Relaxed structures from a DFT study of these cases:
- HfCl4 adsorbed on a full inhibitor layer of 1-hexyne (bound by BuCCH → C6H9* + ½ H2; 6.1 per nm²) on bare Cu(111)
- HfCl4 adsorbed on a full inhibitor layer of 1-hexyne (bound by BuCCH → C6H9* + ½ H2; 6.1 per nm²), less one molecule per cell, on bare Cu(111)

They can include metastable forms and reference structures, such as a clean host or a free molecule. Learned potentials proposed many of the starting structures, and made any amorphous part.

A slab (C48Cu108H72), relaxed in r2SCAN+rVV10 with the first 54 atoms held:
228
Lattice="13.0813 0 0 -6.5407 11.3288 0 0 0 27.5" pbc="T T F"
Cu 2.907 0 6
Cu 7.267 0 6
Cu 11.628 0 6
Cu 0.727 1.259 6
Cu 5.087 1.259 6
Cu 9.448 1.259 6
Cu -1.454 2.518 6
Cu 2.907 2.518 6
Cu 7.267 2.518 6
Cu 0.727 3.776 6
Cu 5.087 3.776 6
Cu 9.448 3.776 6
Cu -1.454 5.035 6
Cu 2.907 5.035 6
Cu 7.267 5.035 6
Cu -3.634 6.294 6
Cu 0.727 6.294 6
Cu 5.087 6.294 6
Cu -1.454 7.553 6
Cu 2.907 7.553 6
Cu 7.267 7.553 6
Cu -3.634 8.811 6
Cu 0.727 8.811 6
Cu 5.087 8.811 6
Cu -5.814 10.07 6
Cu -1.453 10.07 6
Cu 2.907 10.07 6
Cu 1.454 0 8.055
Cu 5.814 0 8.055
Cu 10.174 0 8.055
Cu -0.727 1.259 8.055
Cu 3.634 1.259 8.055
Cu 7.994 1.259 8.055
Cu 1.454 2.518 8.055
Cu 5.814 2.518 8.055
Cu 10.174 2.518 8.055
Cu -0.727 3.776 8.055
Cu 3.634 3.776 8.055
Cu 7.994 3.776 8.055
Cu -2.907 5.035 8.055
Cu 1.454 5.035 8.055
Cu 5.814 5.035 8.055
Cu -0.727 6.294 8.055
Cu 3.634 6.294 8.055
Cu 7.994 6.294 8.055
Cu -2.907 7.553 8.055
Cu 1.454 7.553 8.055
Cu 5.814 7.553 8.055
Cu -5.087 8.811 8.055
Cu -0.727 8.811 8.055
Cu 3.634 8.811 8.055
Cu -2.907 10.07 8.055
Cu 1.454 10.07 8.055
Cu 5.814 10.07 8.055
Cu 10.894 1.25 10.053
Cu 2.18 1.251 10.074
Cu 6.539 1.251 10.071
Cu 0.007 2.498 10.11
Cu 4.355 2.501 10.128
Cu 8.701 2.522 10.101
Cu 2.174 3.766 10.13
Cu 6.526 3.765 10.131
Cu 10.881 3.78 10.113
Cu -0.005 5.021 10.067
Cu 4.355 5.029 10.069
Cu 8.716 5.033 10.075
Cu -2.185 6.282 10.132
Cu 2.173 6.28 10.137
Cu 6.534 6.28 10.126
Cu -0.01 7.542 10.137
Cu 4.344 7.541 10.137
Cu 8.71 7.542 10.129
Cu -2.182 8.801 10.071
Cu 2.173 8.8 10.074
Cu 6.534 8.806 10.072
Cu 4.349 10.041 10.112
Cu -4.365 10.051 10.131
Cu -0.002 10.051 10.139
Cu -6.529 11.315 10.102
Cu -2.188 11.317 10.125
Cu 2.16 11.307 10.113
Cu 11.617 0.031 12.072
Cu 9.475 1.269 12.074
Cu 11.606 2.485 12.097
Cu 2.89 0.008 12.157
Cu 7.266 0.01 12.175
Cu 0.698 1.248 12.194
Cu 5.107 1.248 12.164
Cu 2.917 2.525 12.157
Cu 7.285 2.531 12.158
Cu 0.703 3.752 12.152
Cu 5.071 3.786 12.164
Cu 9.448 3.753 12.194
Cu -1.457 5.005 12.169
Cu 2.915 5.028 12.174
Cu 7.282 5.025 12.162
Cu -3.631 6.305 12.155
Cu 0.71 6.275 12.158
Cu 5.091 6.312 12.154
Cu -1.466 7.561 12.183
Cu 2.876 7.565 12.188
Cu 7.248 7.565 12.163
Cu -3.618 8.804 12.17
Cu 0.753 8.795 12.193
Cu 5.092 8.817 12.175
Cu -5.813 10.091 12.16
Cu -1.44 10.082 12.155
Cu 2.933 10.118 12.161
C 2.103 1.244 13.577
C 6.507 1.231 13.591
C -0.119 4.99 13.581
C 4.325 5.012 13.586
C 8.691 4.998 13.581
C -2.221 8.803 13.595
C 2.178 8.813 13.617
C 6.513 8.777 13.59
C 2.678 1.816 14.522
C 9.073 5.681 14.549
C 6.916 1.885 14.567
C 4.772 5.632 14.568
C -1.81 9.415 14.596
C 6.933 9.425 14.566
C 2.603 9.464 14.59
H 4.657 11.26 14.64
H 9.678 0.793 14.68
C 0.449 5.132 14.672
C 10.36 0.196 15.299
H -0.634 2.034 15.36
H 10.934 2.913 15.376
H 8.44 2.811 15.647
H 3.15 3.502 15.643
H -2.53 6.645 15.645
H 4.361 2.25 15.667
C 3.274 2.413 15.697
C 7.366 2.6 15.742
C 5.259 6.319 15.745
C -3.598 6.409 15.729
H 6.352 6.418 15.668
H 4.876 7.349 15.733
H -4.111 7.383 15.737
C -5.692 10.135 15.74
H -4.595 10.2 15.703
C 3.099 10.234 15.717
H -6.04 11.176 15.688
H -1.664 11.167 15.701
H 6.884 3.588 15.758
H 2.023 5.911 15.767
C -1.35 10.116 15.776
H -0.25 10.142 15.764
C 1.067 5.4 15.948
C 11.588 2.285 15.989
H -0.145 7.137 16.276
H 3.78 9.612 16.316
H 2.262 10.485 16.384
C 10.865 1.029 16.467
H 1.301 4.46 16.468
H -1.135 2.89 16.828
C 0.16 6.252 16.846
H 7.597 0.88 17.019
C 7.085 1.848 17.048
C 2.682 1.865 17.002
H 1.59 1.955 16.964
H 9.764 4.708 17.021
C 9.203 5.649 17.032
H -0.748 5.675 17.048
H 11.536 0.422 17.088
H 2.895 0.793 17.067
H 10.021 1.303 17.114
H 6.016 1.621 17.11
H 5.269 4.604 17.058
H 8.144 5.372 17.065
H 3.788 5.531 17.11
C 4.878 5.627 17.059
H 7.304 8.46 17.095
H -2.941 9.44 17.067
H 5.841 9.417 17.052
C -1.848 9.508 17.093
C 6.934 9.49 17.053
H 2.615 7.531 17.25
H -1.485 8.48 17.175
H 1.331 8.687 17.57
C 1.833 7.799 17.964
H 4.309 2.545 18.24
C 3.212 2.579 18.238
H 8.583 2.867 18.205
H 2.95 3.64 18.18
H -2.454 6.709 18.245
C 0.828 6.671 18.152
H -6.063 11.287 18.227
H -1.806 11.322 18.245
C 7.518 2.624 18.282
H 6.995 3.588 18.304
C 5.376 6.376 18.286
H 6.469 6.449 18.25
C -3.519 6.454 18.274
H -4.053 7.411 18.252
H 5.006 7.407 18.253
C -5.688 10.258 18.282
H -4.596 10.34 18.27
C -1.409 10.303 18.315
H -0.318 10.408 18.307
H 1.314 5.799 18.608
H 0.059 6.992 18.863
H 2.317 8.074 18.905
C 2.677 1.989 19.536
H 2.962 0.939 19.64
H 7.795 0.915 19.588
C 7.253 1.865 19.575
H 1.586 2.037 19.565
H 9.801 4.778 19.63
H 8.184 5.478 19.641
C 4.941 5.72 19.589
C 9.249 5.719 19.57
H 5.852 9.552 19.635
C 6.942 9.612 19.585
C -1.855 9.666 19.624
H 6.19 1.637 19.688
H 5.304 4.69 19.654
H 3.851 5.687 19.663
H 7.331 8.593 19.674
H -1.43 8.666 19.738
H -2.943 9.562 19.664
H 7.567 2.441 20.448
H 3.059 2.527 20.406
H -3.567 6.319 20.443
H 5.319 6.263 20.458
H -5.795 10.178 20.453
H -1.544 10.26 20.486

A slab (C48Cl4Cu108H72Hf), relaxed in r2SCAN+rVV10 with the first 54 atoms held:
233
Lattice="13.0813 0 0 -6.5407 11.3288 0 0 0 30" pbc="T T F"
Cu 2.907 0 6
Cu 7.267 0 6
Cu 11.628 0 6
Cu 0.727 1.259 6
Cu 5.087 1.259 6
Cu 9.448 1.259 6
Cu -1.454 2.518 6
Cu 2.907 2.518 6
Cu 7.267 2.518 6
Cu 0.727 3.776 6
Cu 5.087 3.776 6
Cu 9.448 3.776 6
Cu -1.454 5.035 6
Cu 2.907 5.035 6
Cu 7.267 5.035 6
Cu -3.634 6.294 6
Cu 0.727 6.294 6
Cu 5.087 6.294 6
Cu -1.454 7.553 6
Cu 2.907 7.553 6
Cu 7.267 7.553 6
Cu -3.634 8.811 6
Cu 0.727 8.811 6
Cu 5.087 8.811 6
Cu -5.814 10.07 6
Cu -1.453 10.07 6
Cu 2.907 10.07 6
Cu 1.454 0 8.056
Cu 5.814 0 8.056
Cu 10.174 0 8.056
Cu -0.727 1.259 8.056
Cu 3.634 1.259 8.056
Cu 7.994 1.259 8.056
Cu 1.454 2.518 8.056
Cu 5.814 2.518 8.056
Cu 10.174 2.518 8.056
Cu -0.727 3.776 8.056
Cu 3.634 3.776 8.056
Cu 7.994 3.776 8.056
Cu -2.907 5.035 8.056
Cu 1.454 5.035 8.056
Cu 5.814 5.035 8.056
Cu -0.727 6.294 8.056
Cu 3.634 6.294 8.056
Cu 7.994 6.294 8.056
Cu -2.907 7.553 8.056
Cu 1.454 7.553 8.056
Cu 5.814 7.553 8.056
Cu -5.087 8.811 8.056
Cu -0.727 8.811 8.056
Cu 3.634 8.811 8.056
Cu -2.907 10.07 8.056
Cu 1.454 10.07 8.056
Cu 5.814 10.07 8.056
Cu 0.021 0 10.104
Cu 2.177 1.252 10.064
Cu 6.531 1.251 10.068
Cu 10.894 1.27 10.096
Cu 0.027 2.526 10.149
Cu 4.359 2.512 10.112
Cu 8.711 2.497 10.12
Cu 2.184 3.76 10.098
Cu 6.552 3.759 10.104
Cu 10.89 3.77 10.139
Cu -0.018 5.021 10.125
Cu 4.353 5.031 10.09
Cu 8.685 5.016 10.092
Cu -2.205 6.275 10.139
Cu 2.184 6.304 10.101
Cu 6.537 6.278 10.118
Cu -0.013 7.529 10.137
Cu 4.352 7.549 10.136
Cu 8.703 7.526 10.118
Cu -2.196 8.791 10.062
Cu 2.159 8.809 10.066
Cu 6.531 8.799 10.084
Cu -4.368 10.042 10.12
Cu -0.004 10.059 10.11
Cu 4.349 10.058 10.097
Cu -2.192 11.302 10.09
Cu 2.169 11.324 10.135
Cu 11.646 0.016 12.054
Cu 5.054 1.212 12.12
Cu 2.924 2.508 12.137
Cu 7.258 2.466 12.143
Cu 5.075 3.721 12.122
Cu 9.423 3.737 12.149
Cu 2.941 5.034 12.125
Cu 5.032 6.36 12.142
Cu -3.644 8.753 12.149
Cu -1.467 10.048 12.12
Cu 2.928 10.095 12.145
Cu -3.646 11.29 12.127
Cu 9.496 1.248 12.19
Cu 0.771 1.25 12.186
Cu -1.407 2.546 12.154
Cu 0.779 3.813 12.225
Cu -1.475 5.056 12.203
Cu 9.339 6.226 12.175
Cu 0.709 6.32 12.168
Cu -1.488 7.528 12.168
Cu 7.25 7.544 12.173
Cu 2.893 7.598 12.172
Cu 0.713 8.814 12.153
Cu 5.094 8.847 12.172
Cu -5.811 10.099 12.164
Cu 0.694 11.319 12.173
Cu 7.179 5.008 12.281
C -2.146 8.753 13.54
C 2.48 1.13 13.591
C 6.453 1.138 13.563
C 8.642 4.754 13.604
C 5.412 4.939 13.566
C 1.624 5.087 13.576
C 6.69 8.705 13.588
C 2.235 8.802 13.569
Cl -0.522 2.431 14.367
C 5.041 5.769 14.419
C 6.518 9.634 14.405
Cl 9.517 1.119 14.575
C 6.302 1.768 14.62
C -2.237 9.312 14.641
C 2.523 1.675 14.703
Cl -1.518 5.568 14.662
C 1.481 5.605 14.694
C 1.854 9.268 14.654
Hf 10.292 3.466 14.773
C 8.68 4.98 14.896
H 3.717 7.126 15.263
H 0.37 0.115 15.363
H 8.682 7.012 15.44
C 4.656 6.623 15.525
C 6.301 10.546 15.511
H 5.258 10.893 15.495
H 5.397 7.428 15.615
H 6.747 3.477 15.697
H 7.162 6.19 15.688
H 0.832 10.72 15.718
C 6.178 2.546 15.832
C 8.245 6.072 15.809
H 0.328 6.926 15.756
H 5.132 2.854 15.949
H 3.035 3.286 15.909
C 1.171 6.253 15.949
C 1.369 9.782 15.911
C -2.375 9.961 15.918
C 2.423 2.376 15.964
H -3.38 10.4 15.972
H -1.681 10.812 15.955
H 1.389 2.728 16.062
H 2 6.899 16.255
H 0.622 9.075 16.294
H 0.14 4.52 16.728
H 3.79 5.07 16.746
H 2.943 10.957 16.811
C 4.534 5.865 16.855
H 3.202 9.225 16.932
H -5.384 9.683 16.911
C 6.626 9.914 16.869
H 7.734 1.647 17.028
H 6.111 8.954 16.956
C 2.436 10.006 16.997
C 6.659 1.839 17.106
C 0.799 5.308 17.101
H 5.485 5.365 17.067
H -2.83 8.184 17.057
H -1.136 8.605 17.051
C -2.14 9.032 17.116
H 2.227 0.627 17.21
H 6.167 0.864 17.192
H 3.849 1.289 17.183
C 2.791 1.565 17.212
Cl 10.47 3.073 17.152
C 8.595 5.835 17.274
H 9.684 5.841 17.395
H 1.703 4.823 17.476
H 8.295 4.817 17.539
H -0.846 6.446 17.856
H 3.159 7.178 17.88
H 0.19 0.448 17.952
C 4.161 6.763 18.03
H 6.893 6.902 18.049
C 6.227 10.807 18.034
H 5.157 11.027 17.963
H 4.838 7.624 18.056
H 8.38 7.811 18.126
H 6.806 3.663 18.225
C 0.102 6.048 18.233
C 6.365 2.668 18.349
C 7.964 6.806 18.259
H 5.284 2.827 18.432
C -2.304 9.763 18.439
C 1.808 10.005 18.384
H -1.664 10.654 18.44
H 0.976 10.717 18.399
C 2.485 2.339 18.486
H 1.421 2.601 18.5
H 3.028 3.291 18.46
H 0.706 6.914 18.532
H -3.332 10.135 18.52
H 1.363 9.02 18.573
H -0.771 4.3 19.159
H 9.766 0.008 19.337
C -0.16 5.16 19.441
H 3.489 5.216 19.395
C 4.211 6.036 19.366
C 6.539 10.164 19.379
H 5.203 5.612 19.545
H 6.021 9.207 19.485
H 3.617 9.626 19.514
H -5.473 9.959 19.482
C 2.794 10.345 19.49
H 7.987 1.919 19.569
C 6.902 2.035 19.624
H -0.926 8.576 19.617
C -1.971 8.894 19.642
C 8.158 6.35 19.7
H -2.589 7.994 19.656
H 2.276 0.656 19.837
H 6.469 1.044 19.788
H 3.908 1.322 19.773
C 2.847 1.583 19.756
H 0.777 4.786 19.864
H 7.661 5.392 19.872
H 9.218 6.2 19.924
H -0.686 5.704 20.228
H 3.978 6.709 20.194
H 6.236 10.802 20.211
H 7.759 7.071 20.417
H 6.672 2.644 20.501
H 2.314 10.336 20.471
H 2.636 2.181 20.645
H -2.138 9.429 20.58
